Relaxed structures from a DFT study of interstitial H in amorphous In-Ga oxide (In:Ga = 2:1)

They can include metastable forms and reference structures, such as a clean host or a free molecule. Learned potentials proposed many of the starting structures, and made any amorphous part.

A periodic cell (Ga24HIn48O108, charge +1), relaxed in HSE06:
181
Lattice="13.2072 0 0 0 13.2072 0 0 0 13.2072" pbc="T T T"
O 12.773 0.75 0.109
Ga 12.63 7.604 0.077
O 4.8 7.701 0.248
Ga 1.333 0.242 0.304
O 12.977 3.796 0.397
In 5.433 5.709 0.432
O 0.687 8.942 0.353
O 9.756 11.331 0.401
In 1.73 5.104 0.561
Ga 11.405 4.712 0.813
O 3.823 4.393 0.865
O 6.47 9.9 0.955
In 11.184 12.763 0.989
O 9.953 1.204 1.181
In 7.847 11.429 1.191
Ga 3.487 11.289 1.34
O 12.064 6.364 1.434
O 1.712 11.964 1.445
In 7.186 2.867 1.475
O 2.25 6.928 1.507
O 5.361 1.796 1.687
O 6.886 4.873 1.651
In 0.111 10.506 1.673
O 8.749 7.455 1.825
O 3.511 9.515 1.839
O 1.756 1.381 1.909
In 13.151 2.674 2.347
In 3.431 2.954 2.303
In 5.481 8.835 2.316
O 1.484 4.101 2.434
O 11.213 3.828 2.458
O 11.973 11.704 2.583
O 7.222 12.791 2.662
Ga 9.31 8.841 2.918
O 8.805 10.53 2.887
O 3.953 12.173 2.994
O 12.002 1.213 3.143
In 7.716 6.159 3.102
Ga 11.551 6.71 3.12
O 5.703 6.946 3.052
Ga 2.36 0.09 3.168
In 10.062 1.943 3.167
O 8.169 2.75 3.231
In 2.38 8.26 3.202
O 0.625 9.281 3.218
O 11.079 8.477 3.294
In 5.582 0.57 3.436
O 3.568 1.413 3.858
O 3.686 4.15 4.034
O 6.115 9.855 4.042
O 10.089 5.927 4.12
In 1.481 5.183 4.232
O 12.787 6.144 4.338
In 8.171 11.892 4.32
In 12.098 12.749 4.407
O 1.115 12.804 4.416
O 9.758 0.061 4.48
O 2.879 6.737 4.534
O 8.416 8.054 4.454
In 4.815 5.848 4.579
O 0.053 3.446 4.738
O 3.255 9.545 4.708
In 12.499 9.226 4.754
O 7.003 5.26 4.899
In 4.66 11.097 4.923
O 5.97 2.083 4.962
In 11.398 4.4 4.969
O 6.292 12.635 5.192
O 9.982 2.889 5.259
In 7.797 3.19 5.261
Ga 9.803 7.258 5.423
Ga 7.049 9.08 5.441
O 11.649 10.94 5.409
In 4.01 2.761 5.576
O 0.813 8.32 5.941
O 8.282 10.429 5.965
O 11.231 8.148 6.107
In 1.83 0.136 6.242
Ga 2.48 9.012 6.241
O 3.713 12.559 6.174
O 12.057 0.508 6.314
O 6.333 7.625 6.336
In 9.963 0.827 6.429
O 2.157 2.173 6.4
Ga 0.747 3.313 6.445
O 1.362 5.088 6.44
Ga 6.206 0.823 6.506
O 4.465 4.856 6.476
O 7.955 1.479 6.802
Ga 7.252 5.981 6.752
O 5.522 10.281 6.805
O 9.005 6.514 6.877
O 11.709 5.251 6.98
In 12.926 6.967 7.032
In 10.525 10.419 7.046
O 7.531 4.067 7.198
O 4.957 2.057 7.374
O 2.162 10.47 7.35
In 2.898 5.975 7.472
O 3.557 7.986 7.455
O 9.483 12.175 7.674
In 7.462 11.311 7.801
O 12.897 2.926 7.876
In 4.099 11.481 7.923
O 6.009 12.828 8.019
O 1.021 12.987 8.117
In 5.452 4.135 8.223
In 5.575 8.493 8.241
O 12.39 10.206 8.168
In 12.432 0.958 8.343
O 10.313 1.619 8.394
Ga 0.703 11.171 8.354
O 6.465 6.047 8.479
O 10.047 9.001 8.522
In 8.482 2.751 8.609
Ga 11.881 4.296 8.578
In 9.969 6.778 8.649
O 1.349 7.089 8.557
O 7.315 9.462 8.716
O 11.952 7.238 8.97
O 3.796 5.225 9.16
In 5.049 1.101 9.333
O 10.178 4.568 9.305
In 2.467 8.812 9.291
O 4.219 9.941 9.355
O 6.38 2.792 9.507
Ga 11.749 9.141 9.577
O 3.483 12.689 9.598
O 11.896 12.726 9.73
In 9.799 13.12 9.799
O 1.45 10.501 9.869
O 3.501 2.318 10.121
O 12.901 4.745 10.055
O 8.27 11.714 10.055
In 8.751 9.478 10.177
In 2.082 0.78 10.433
O 8.505 1.614 10.426
In 0.411 6.685 10.411
O 8.973 7.145 10.405
O 5.495 7.635 10.359
O 0.151 1.634 10.508
In 7.106 6.197 10.493
Ga 4.096 6.419 10.539
O 10.68 10.161 10.761
O 8.031 4.361 10.875
O 12.986 8.642 10.923
O 5.627 0.011 10.988
O 2.629 7.435 11.008
Ga 9.853 4.429 11.197
In 4.098 11.273 11.158
Ga 7.165 2.719 11.276
Ga 7.032 12.063 11.335
Ga 12.445 0.167 11.448
O 6.012 10.526 11.378
In 13.16 3.391 11.589
Ga 3.896 3.48 11.555
O 4.831 5.128 11.616
O 1.02 12.559 11.697
O 10.57 0.237 11.83
O 10.88 3.05 11.846
In 0.723 10.379 11.792
O 2.088 3.8 12.075
O 5.488 2.604 12.192
O 8.439 9.178 12.21
O 2.784 10.125 12.301
In 6.329 8.759 12.375
O 0.394 6.27 12.453
O 2.616 1.273 12.565
Ga 9.764 1.713 12.604
H 2.32 2.215 12.613
O 7.127 6.709 12.556
Ga 10.669 10.149 12.585
O 10.23 5.451 12.736
O 8.116 2.53 12.907
In 9.154 7.295 12.919
In 5.386 0.672 13.034
O 12.32 11.065 13.004
O 7.258 12.834 12.976
O 10.976 8.395 13.143
In 2.778 8.251 13.18
O 4.18 12.232 13.179

A periodic cell (Ga24HIn48O108, charge +1), relaxed in r2SCAN:
181
Lattice="13.2072 0 0 0 13.2072 0 0 0 13.2072" pbc="T T T"
O 4.354 11.98 0.014
Ga 12.572 7.632 0.07
Ga 1.542 0.377 0.272
O 4.799 7.689 0.279
O 0.672 8.956 0.285
In 5.42 5.682 0.384
O 9.783 11.454 0.427
O 12.888 3.846 0.529
In 1.615 5.107 0.497
O 3.79 4.235 0.66
Ga 11.31 4.745 0.892
In 11.293 12.888 0.936
O 6.488 9.916 0.96
O 9.94 1.219 1.054
In 7.853 11.488 1.178
In 7.098 2.837 1.397
O 12.017 6.406 1.442
Ga 3.539 11.268 1.426
O 1.79 12.026 1.444
O 2.221 6.886 1.49
In 0.167 10.559 1.627
O 5.287 1.761 1.736
O 6.791 4.852 1.684
O 8.762 7.441 1.808
O 3.494 9.477 1.833
O 1.768 1.414 1.939
In 3.423 2.927 2.278
In 5.503 8.834 2.321
In 13.155 2.688 2.4
O 1.519 4.117 2.395
O 11.124 3.845 2.539
O 12.021 11.748 2.525
O 7.248 12.811 2.69
Ga 9.307 8.827 2.914
O 8.805 10.515 2.858
O 11.933 1.189 3.027
O 3.989 12.165 3.045
In 9.937 1.843 3.091
In 7.73 6.128 3.086
Ga 11.591 6.782 3.149
O 5.731 6.961 3.082
Ga 2.366 0.078 3.165
O 8.06 2.687 3.199
In 2.388 8.245 3.217
O 0.65 9.302 3.166
O 11.095 8.539 3.273
In 5.603 0.579 3.482
O 3.544 1.398 3.915
O 3.723 4.176 3.986
O 10.105 5.961 4.091
O 6.164 9.864 4.053
In 1.535 5.199 4.173
O 12.883 6.263 4.324
In 8.175 11.834 4.328
O 1.099 12.801 4.394
In 12.083 12.778 4.387
O 9.763 0.013 4.473
O 8.421 8.017 4.45
O 0.052 3.441 4.622
In 4.873 5.872 4.625
O 2.914 6.754 4.584
In 12.527 9.276 4.721
O 3.277 9.561 4.702
In 11.304 4.287 4.782
O 7.051 5.229 4.909
In 4.7 11.098 4.946
O 5.957 2.064 5.027
O 9.918 2.782 5.207
O 6.348 12.615 5.243
In 7.787 3.159 5.278
Ga 7.055 9.014 5.444
O 11.626 10.966 5.364
Ga 9.796 7.215 5.454
In 4.003 2.793 5.583
O 0.811 8.358 5.919
O 8.33 10.339 5.98
O 11.206 8.182 6.109
In 1.878 0.19 6.188
Ga 2.478 9.046 6.235
O 3.771 12.606 6.164
O 12.058 0.606 6.283
O 6.281 7.554 6.298
In 9.952 0.784 6.45
O 2.123 2.246 6.385
Ga 0.664 3.333 6.368
O 1.312 5.121 6.397
O 4.475 4.834 6.481
Ga 6.204 0.815 6.559
O 11.614 5.138 6.687
Ga 7.252 5.932 6.785
In 12.938 6.817 6.8
O 5.566 10.266 6.833
O 7.962 1.452 6.873
O 8.974 6.579 6.946
In 10.476 10.296 6.954
O 7.536 4.051 7.241
O 2.167 10.519 7.321
O 4.929 2.065 7.425
In 2.901 6.009 7.411
O 3.562 8.018 7.439
O 9.514 12.075 7.681
In 7.449 11.284 7.802
O 12.876 3.037 7.862
In 4.089 11.503 7.924
O 1.035 13.036 8.022
O 12.364 10.276 8.072
O 6.003 12.815 8.055
In 12.485 1.026 8.348
In 5.427 4.087 8.3
In 5.577 8.455 8.261
Ga 0.683 11.252 8.287
O 10.31 1.497 8.476
Ga 11.86 4.501 8.473
O 6.423 6.05 8.495
O 1.325 7.119 8.501
O 7.408 9.357 8.646
In 8.55 2.743 8.704
In 9.964 6.787 8.732
O 10.205 8.924 8.665
O 12.011 6.472 8.825
O 3.742 5.218 9.112
O 10.188 4.482 9.317
In 2.453 8.816 9.287
O 4.218 9.941 9.345
In 5.053 1.101 9.371
O 6.482 2.708 9.535
Ga 11.738 9.514 9.629
O 3.461 12.702 9.581
H 0.762 4.047 9.7
O 12.055 12.628 9.667
O 1.341 10.483 9.804
In 9.923 12.936 9.807
O 13.176 4.486 10.047
O 8.221 11.731 10.028
O 3.613 2.419 10.241
In 8.715 9.498 10.214
O 0.236 1.585 10.426
In 0.405 6.668 10.358
O 5.423 7.617 10.382
In 7.054 6.184 10.515
Ga 4.036 6.338 10.543
O 8.95 7.157 10.478
In 2.237 0.877 10.583
O 8.595 1.559 10.671
O 8.042 4.355 10.789
O 12.838 8.625 10.787
O 10.6 10.452 10.77
O 2.556 7.364 10.998
O 5.558 13.166 11.019
In 4.15 11.258 11.141
Ga 9.84 4.397 11.233
O 6.102 10.503 11.299
Ga 12.587 0.076 11.389
Ga 7.181 2.732 11.352
Ga 7.04 12.114 11.37
O 4.829 5.07 11.602
O 1.163 12.561 11.734
O 10.73 0.201 11.794
O 10.913 3.026 11.812
In 13.088 3.09 11.832
In 0.752 10.379 11.761
Ga 3.78 3.373 11.94
O 1.917 3.882 12.008
O 2.796 10.01 12.133
O 5.596 2.62 12.347
O 8.472 9.245 12.256
Ga 9.688 1.657 12.428
O 0.239 6.291 12.391
In 6.318 8.774 12.389
O 2.999 1.226 12.634
O 7.124 6.727 12.568
Ga 10.635 10.253 12.609
O 10.206 5.452 12.751
O 8.246 2.784 12.934
In 9.158 7.321 12.901
O 12.354 11.149 12.938
In 5.175 0.657 13.04
O 7.242 12.932 12.99
O 10.961 8.483 13.108
O 12.961 0.948 13.187
In 2.777 8.224 13.168

A periodic cell (Ga24HIn48O108, charge +1), relaxed in HSE06:
181
Lattice="13.2072 0 0 0 13.2072 0 0 0 13.2072" pbc="T T T"
O 4.367 11.965 0.036
Ga 12.585 7.627 0.065
Ga 1.513 0.361 0.289
O 4.803 7.689 0.255
O 0.668 8.959 0.289
In 5.41 5.689 0.356
O 9.765 11.405 0.434
O 12.889 3.846 0.519
In 1.621 5.109 0.497
O 3.799 4.224 0.666
Ga 11.319 4.754 0.89
In 11.266 12.846 0.883
O 6.54 9.859 0.988
O 9.97 1.21 1.073
In 7.845 11.472 1.195
In 7.076 2.855 1.404
O 12.036 6.405 1.441
Ga 3.524 11.275 1.442
O 1.778 12.015 1.446
O 2.223 6.898 1.454
In 0.15 10.561 1.631
O 5.29 1.753 1.732
O 6.764 4.868 1.672
O 8.772 7.42 1.816
O 3.51 9.478 1.839
O 1.754 1.411 1.953
In 3.411 2.916 2.268
In 5.496 8.854 2.349
In 13.143 2.695 2.392
O 1.513 4.117 2.389
O 11.135 3.855 2.53
O 12.044 11.812 2.503
O 7.212 12.772 2.701
Ga 9.325 8.813 2.914
O 8.787 10.491 2.877
O 11.932 1.258 3.138
In 9.927 1.819 3.096
In 7.694 6.147 3.073
O 5.727 6.987 3.11
O 3.967 12.162 3.063
Ga 2.355 0.083 3.18
O 8.059 2.683 3.182
Ga 11.63 6.778 3.154
In 2.375 8.256 3.201
O 0.661 9.34 3.18
O 11.111 8.532 3.267
In 5.586 0.568 3.479
O 3.548 1.4 3.904
O 3.72 4.154 3.974
O 10.175 5.953 4.106
O 6.151 9.849 4.09
In 1.527 5.207 4.159
O 12.968 6.371 4.31
In 8.156 11.825 4.329
O 1.096 12.825 4.418
In 12.08 12.781 4.39
O 9.732 0.003 4.47
O 2.919 6.747 4.518
O 8.451 7.995 4.451
O 0.052 3.503 4.631
In 4.85 5.837 4.586
In 12.536 9.257 4.729
O 3.28 9.557 4.707
In 11.279 4.242 4.781
O 7.045 5.244 4.894
O 5.944 2.058 5.019
In 4.696 11.092 4.98
O 9.885 2.773 5.196
O 6.326 12.614 5.241
In 7.767 3.152 5.254
O 11.629 10.952 5.344
Ga 7.103 8.996 5.432
Ga 9.829 7.195 5.455
In 3.999 2.791 5.575
O 0.814 8.389 5.963
O 8.321 10.349 5.98
O 11.224 8.174 6.109
In 1.887 0.206 6.199
Ga 2.492 9.049 6.244
O 3.759 12.604 6.186
O 12.003 0.585 6.288
In 9.916 0.77 6.44
O 2.114 2.259 6.356
Ga 0.669 3.368 6.372
O 1.343 5.142 6.4
O 6.351 7.593 6.368
O 4.475 4.842 6.458
Ga 6.186 0.813 6.557
O 11.662 5.114 6.66
Ga 7.274 5.931 6.786
In 12.96 6.808 6.772
O 7.941 1.442 6.858
O 9.011 6.541 6.94
O 5.533 10.306 6.876
In 10.485 10.335 6.952
O 7.55 4.031 7.201
O 2.188 10.516 7.336
O 4.919 2.072 7.425
In 2.921 6.014 7.426
O 3.574 8.017 7.439
O 9.485 12.081 7.676
In 7.441 11.301 7.801
O 12.882 3.03 7.861
In 4.081 11.521 7.953
O 1.001 13.027 7.998
O 12.346 10.329 8.083
O 5.997 12.832 8.066
In 12.458 1.025 8.318
In 5.439 4.078 8.272
In 5.577 8.511 8.26
Ga 0.704 11.238 8.272
O 10.274 1.518 8.447
Ga 11.865 4.503 8.459
O 6.46 5.972 8.494
O 1.353 7.119 8.519
O 10.214 8.939 8.643
In 8.525 2.734 8.672
In 9.994 6.807 8.715
O 7.399 9.406 8.673
O 12.032 6.471 8.786
O 3.764 5.2 9.099
O 10.206 4.5 9.317
In 2.459 8.815 9.299
In 5.05 1.107 9.386
O 4.202 9.95 9.367
O 6.486 2.707 9.526
Ga 11.743 9.521 9.62
O 3.451 12.703 9.61
H 0.76 4.054 9.686
O 11.989 12.707 9.672
O 1.309 10.455 9.8
In 9.883 13.002 9.819
O 13.183 4.495 10.037
O 8.232 11.747 10.055
In 8.736 9.506 10.202
O 3.608 2.394 10.267
In 0.406 6.677 10.346
O 5.445 7.594 10.324
O 0.252 1.602 10.449
O 8.964 7.16 10.439
In 7.088 6.193 10.485
Ga 4.056 6.337 10.518
In 2.235 0.867 10.625
O 8.613 1.583 10.662
O 8.047 4.359 10.813
O 12.83 8.616 10.774
O 10.607 10.427 10.776
O 2.586 7.37 10.992
O 5.557 13.153 11.021
Ga 9.851 4.396 11.216
In 4.15 11.249 11.165
Ga 7.189 2.733 11.349
O 6.089 10.488 11.333
Ga 12.57 0.116 11.383
Ga 7.032 12.094 11.383
O 4.806 5.074 11.607
O 1.113 12.551 11.725
O 10.714 0.204 11.826
O 10.919 3.032 11.816
In 13.1 3.118 11.822
In 0.736 10.379 11.763
Ga 3.79 3.386 11.935
O 1.924 3.875 12.028
O 2.775 10.02 12.134
O 8.486 9.212 12.23
O 5.591 2.601 12.329
O 0.25 6.293 12.373
In 6.345 8.766 12.408
Ga 9.702 1.677 12.456
O 7.128 6.726 12.539
Ga 10.621 10.213 12.607
O 2.98 1.175 12.655
O 10.205 5.443 12.748
In 9.159 7.302 12.904
In 5.173 0.645 13.038
O 8.224 2.743 12.95
O 12.335 11.106 12.955
O 7.22 12.896 13.005
In 2.786 8.231 13.149
O 10.959 8.448 13.1
O 12.946 0.928 13.205

A periodic cell (Ga24HIn48O108, charge +1), relaxed in r2SCAN:
181
Lattice="13.2072 0 0 0 13.2072 0 0 0 13.2072" pbc="T T T"
O 12.92 0.836 0.07
Ga 12.592 7.668 0.102
Ga 1.539 0.395 0.249
O 4.801 7.694 0.292
O 0.696 8.981 0.347
O 12.915 3.812 0.422
In 5.444 5.697 0.411
O 9.776 11.429 0.377
In 1.596 5.125 0.536
O 3.785 4.22 0.721
Ga 11.352 4.736 0.838
O 6.434 9.956 0.954
In 11.248 12.874 0.969
O 9.941 1.263 1.091
In 7.859 11.474 1.171
O 12.033 6.391 1.445
Ga 3.534 11.271 1.418
In 7.14 2.813 1.459
O 2.253 6.884 1.519
O 1.788 12.046 1.461
In 0.167 10.583 1.646
O 5.303 1.764 1.722
O 6.809 4.832 1.69
O 8.739 7.446 1.804
O 3.481 9.488 1.828
O 1.802 1.424 1.905
In 13.138 2.682 2.327
In 3.407 2.923 2.321
In 5.487 8.825 2.309
O 1.477 4.119 2.419
O 11.181 3.857 2.502
O 11.972 11.715 2.55
O 7.266 12.833 2.668
O 8.825 10.536 2.85
Ga 9.297 8.837 2.893
O 11.972 1.184 3.042
O 3.998 12.164 3.03
In 10.021 1.937 3.121
In 7.729 6.127 3.097
Ga 11.539 6.722 3.138
O 5.712 6.938 3.052
Ga 2.355 0.073 3.15
O 8.127 2.739 3.236
In 2.375 8.247 3.222
O 0.639 9.313 3.193
O 11.065 8.488 3.304
In 5.601 0.567 3.468
O 3.544 1.387 3.905
O 3.695 4.159 4.015
O 6.152 9.878 4.018
O 10.063 5.935 4.121
In 1.486 5.18 4.228
In 8.199 11.87 4.315
O 12.781 6.154 4.355
O 8.393 8.049 4.43
O 1.101 12.793 4.391
In 12.08 12.765 4.393
O 9.774 0.065 4.475
In 4.836 5.871 4.607
O 2.88 6.737 4.577
O 0.051 3.414 4.701
In 12.509 9.252 4.734
O 3.292 9.521 4.714
In 11.384 4.388 4.939
O 7.018 5.233 4.907
In 4.685 11.095 4.924
O 5.966 2.076 5.006
O 6.352 12.621 5.213
O 9.98 2.868 5.264
In 7.81 3.181 5.289
Ga 9.791 7.284 5.414
Ga 7.031 9.063 5.434
O 11.634 10.959 5.386
In 3.998 2.763 5.586
O 0.819 8.327 5.926
O 8.314 10.38 5.968
O 11.215 8.184 6.109
O 3.794 12.63 6.148
In 1.857 0.11 6.217
O 12.06 0.538 6.305
O 6.264 7.586 6.268
Ga 2.478 9.034 6.255
O 2.158 2.17 6.444
Ga 0.726 3.288 6.42
O 1.34 5.071 6.432
Ga 6.224 0.812 6.521
In 9.964 0.818 6.454
O 4.474 4.845 6.477
Ga 7.244 5.984 6.734
O 5.55 10.26 6.794
O 7.967 1.49 6.854
O 8.975 6.567 6.873
O 11.67 5.261 6.959
In 12.924 6.965 7.023
In 10.504 10.362 7.007
O 7.55 4.083 7.241
O 2.151 10.588 7.216
O 4.956 2.068 7.416
In 2.894 5.969 7.458
O 3.532 8 7.488
O 9.5 12.144 7.686
In 7.465 11.273 7.8
O 12.872 2.928 7.853
In 4.084 11.491 7.891
O 6.028 12.809 8.022
O 12.389 10.171 8.12
O 1.028 12.985 8.078
In 5.523 4.113 8.214
In 5.553 8.443 8.245
Ga 0.688 11.17 8.294
In 12.472 0.948 8.361
O 10.325 1.563 8.468
O 6.431 6.095 8.458
O 10.033 8.994 8.549
Ga 11.857 4.296 8.553
O 1.347 7.064 8.56
In 8.549 2.775 8.708
In 9.949 6.78 8.654
O 7.311 9.4 8.71
O 11.941 7.228 8.97
O 3.752 5.07 9.135
In 5.108 1.076 9.323
O 10.132 4.538 9.263
O 4.214 9.96 9.324
In 2.487 8.764 9.417
O 6.441 2.729 9.53
O 3.491 12.779 9.536
H 3.251 3.27 9.629
Ga 11.746 9.153 9.565
O 12.001 12.653 9.745
O 1.468 10.523 9.799
In 9.88 13.022 9.821
O 12.836 4.726 10.05
O 8.255 11.721 10.062
O 3.512 2.485 10.155
In 8.732 9.488 10.2
In 0.381 6.648 10.417
O 8.966 7.136 10.441
O 5.366 7.564 10.363
In 2.15 0.814 10.516
O 0.206 1.618 10.475
In 7.06 6.211 10.497
O 8.568 1.592 10.616
Ga 4.027 6.239 10.569
O 8.022 4.365 10.795
O 10.676 10.209 10.75
O 13.001 8.663 10.89
O 2.574 7.291 11.031
O 5.564 13.172 10.994
In 4.119 11.266 11.116
Ga 9.843 4.455 11.192
Ga 7.151 2.747 11.339
O 6.053 10.512 11.319
Ga 7.032 12.089 11.364
Ga 12.537 0.135 11.466
In 13.123 3.357 11.601
O 4.828 5.03 11.666
In 0.744 10.395 11.743
O 1.163 12.572 11.738
O 10.667 0.233 11.827
O 10.886 3.061 11.775
O 1.967 4.03 11.951
Ga 3.745 3.366 12.119
O 2.802 9.962 12.081
O 8.421 9.219 12.239
O 5.521 2.571 12.267
In 6.303 8.778 12.39
O 2.954 1.333 12.523
Ga 9.704 1.715 12.464
O 0.276 6.313 12.467
O 7.119 6.723 12.557
Ga 10.69 10.239 12.581
O 10.208 5.468 12.737
O 8.175 2.724 12.93
In 9.158 7.33 12.897
O 12.361 11.153 12.944
In 5.205 0.645 13.036
O 7.21 12.905 12.988
In 2.766 8.215 13.179
O 10.96 8.482 13.167
O 4.222 12.054 13.175

A periodic cell (Ga24HIn48O108, charge +1), relaxed in HSE06:
181
Lattice="13.2072 0 0 0 13.2072 0 0 0 13.2072" pbc="T T T"
O 12.904 0.821 0.1
Ga 12.599 7.667 0.086
Ga 1.518 0.38 0.263
O 4.808 7.704 0.275
O 12.93 3.82 0.397
In 5.444 5.715 0.39
O 0.693 8.978 0.356
O 9.763 11.403 0.383
In 1.605 5.13 0.539
O 3.803 4.212 0.732
Ga 11.363 4.741 0.81
In 11.234 12.836 0.945
O 6.498 9.901 0.99
O 9.979 1.252 1.125
In 7.856 11.47 1.189
O 12.035 6.392 1.428
Ga 3.518 11.273 1.417
In 7.127 2.836 1.459
O 2.263 6.897 1.477
O 1.777 12.035 1.461
O 5.315 1.761 1.717
O 6.803 4.853 1.67
In 0.156 10.576 1.652
O 8.743 7.438 1.816
O 3.497 9.488 1.835
O 1.797 1.415 1.914
In 13.127 2.676 2.288
In 3.396 2.908 2.31
In 5.48 8.835 2.333
O 1.468 4.111 2.413
O 11.19 3.854 2.459
O 11.99 11.747 2.543
O 7.237 12.805 2.68
Ga 9.302 8.835 2.902
O 8.816 10.53 2.871
O 3.978 12.155 3.039
O 11.984 1.232 3.117
In 10.035 1.953 3.13
In 7.705 6.142 3.092
Ga 11.536 6.708 3.121
O 5.707 6.953 3.076
Ga 2.35 0.067 3.157
O 8.135 2.745 3.215
In 2.362 8.248 3.195
O 0.633 9.316 3.199
O 11.067 8.473 3.304
In 5.584 0.557 3.462
O 3.549 1.378 3.899
O 3.697 4.127 4.001
O 6.129 9.859 4.049
O 10.08 5.923 4.12
In 1.461 5.169 4.223
O 12.78 6.144 4.329
In 8.184 11.879 4.318
O 8.414 8.046 4.442
O 1.097 12.803 4.4
In 12.074 12.765 4.392
O 9.756 0.064 4.474
O 2.869 6.713 4.502
In 4.808 5.83 4.567
O 0.054 3.442 4.734
In 12.504 9.235 4.737
O 3.28 9.509 4.708
In 11.393 4.39 4.949
O 7.008 5.25 4.899
In 4.671 11.08 4.947
O 5.965 2.075 4.992
O 9.973 2.885 5.241
O 6.317 12.623 5.208
In 7.806 3.181 5.261
Ga 9.81 7.264 5.413
Ga 7.065 9.062 5.432
O 11.638 10.945 5.383
In 4.002 2.757 5.575
O 0.816 8.314 5.924
O 8.291 10.411 5.967
O 11.229 8.163 6.104
In 1.852 0.14 6.207
Ga 2.487 8.996 6.245
O 3.742 12.58 6.168
O 12.025 0.525 6.299
O 6.338 7.628 6.342
In 9.947 0.815 6.439
O 2.161 2.182 6.429
Ga 0.735 3.312 6.442
O 1.372 5.079 6.432
Ga 6.219 0.816 6.511
O 4.475 4.846 6.457
Ga 7.261 5.981 6.736
O 7.96 1.481 6.826
O 5.513 10.283 6.827
O 9.008 6.527 6.87
O 11.716 5.249 6.962
In 12.926 6.973 7.033
In 10.516 10.402 7.021
O 7.558 4.058 7.204
O 2.174 10.486 7.296
O 4.95 2.063 7.404
In 2.907 5.956 7.473
O 3.551 7.971 7.476
O 9.483 12.153 7.686
In 7.46 11.296 7.799
O 12.885 2.919 7.872
In 4.07 11.491 7.918
O 6.023 12.822 8.018
O 0.994 12.952 8.029
O 12.378 10.195 8.139
In 5.527 4.103 8.189
In 5.559 8.486 8.246
In 12.456 0.938 8.328
Ga 0.703 11.148 8.295
O 10.311 1.583 8.428
O 6.462 6.025 8.456
O 10.033 9.01 8.53
Ga 11.865 4.296 8.561
In 9.956 6.797 8.647
O 1.35 7.074 8.556
In 8.529 2.761 8.664
O 7.298 9.458 8.736
O 11.941 7.244 8.963
O 3.76 5.057 9.13
In 5.106 1.075 9.325
O 10.147 4.553 9.273
In 2.482 8.782 9.364
O 4.205 9.966 9.353
O 6.429 2.734 9.515
H 3.265 3.254 9.642
Ga 11.743 9.157 9.568
O 3.479 12.78 9.562
O 1.441 10.503 9.821
O 11.953 12.729 9.751
In 9.848 13.088 9.832
O 12.863 4.747 10.04
O 8.27 11.743 10.087
O 3.518 2.473 10.168
In 8.743 9.501 10.187
O 5.388 7.545 10.304
In 0.389 6.674 10.411
O 8.956 7.152 10.403
O 0.233 1.64 10.505
In 7.077 6.218 10.477
Ga 4.037 6.254 10.542
In 2.161 0.815 10.57
O 8.571 1.628 10.55
O 8.015 4.376 10.832
O 10.676 10.192 10.754
O 12.983 8.659 10.905
O 2.599 7.332 11
O 5.569 13.168 10.99
In 4.12 11.256 11.143
Ga 9.838 4.45 11.183
Ga 7.162 2.742 11.32
O 6.043 10.503 11.356
Ga 7.026 12.075 11.371
Ga 12.525 0.185 11.464
In 13.159 3.394 11.583
O 4.806 5.056 11.674
O 1.114 12.575 11.738
O 10.653 0.258 11.849
O 10.892 3.081 11.802
In 0.729 10.393 11.758
O 1.99 4.033 11.97
Ga 3.77 3.394 12.123
O 2.781 10.014 12.143
O 5.522 2.565 12.248
O 8.443 9.201 12.219
In 6.337 8.781 12.417
O 2.939 1.302 12.546
Ga 9.743 1.742 12.526
O 0.295 6.318 12.453
O 7.122 6.735 12.538
Ga 10.673 10.211 12.582
O 10.201 5.473 12.724
O 8.156 2.653 12.931
In 9.157 7.322 12.906
In 5.217 0.644 13.032
O 12.343 11.118 12.966
O 7.192 12.874 12.999
In 2.776 8.227 13.156
O 10.956 8.46 13.163
O 4.249 12.054 13.197
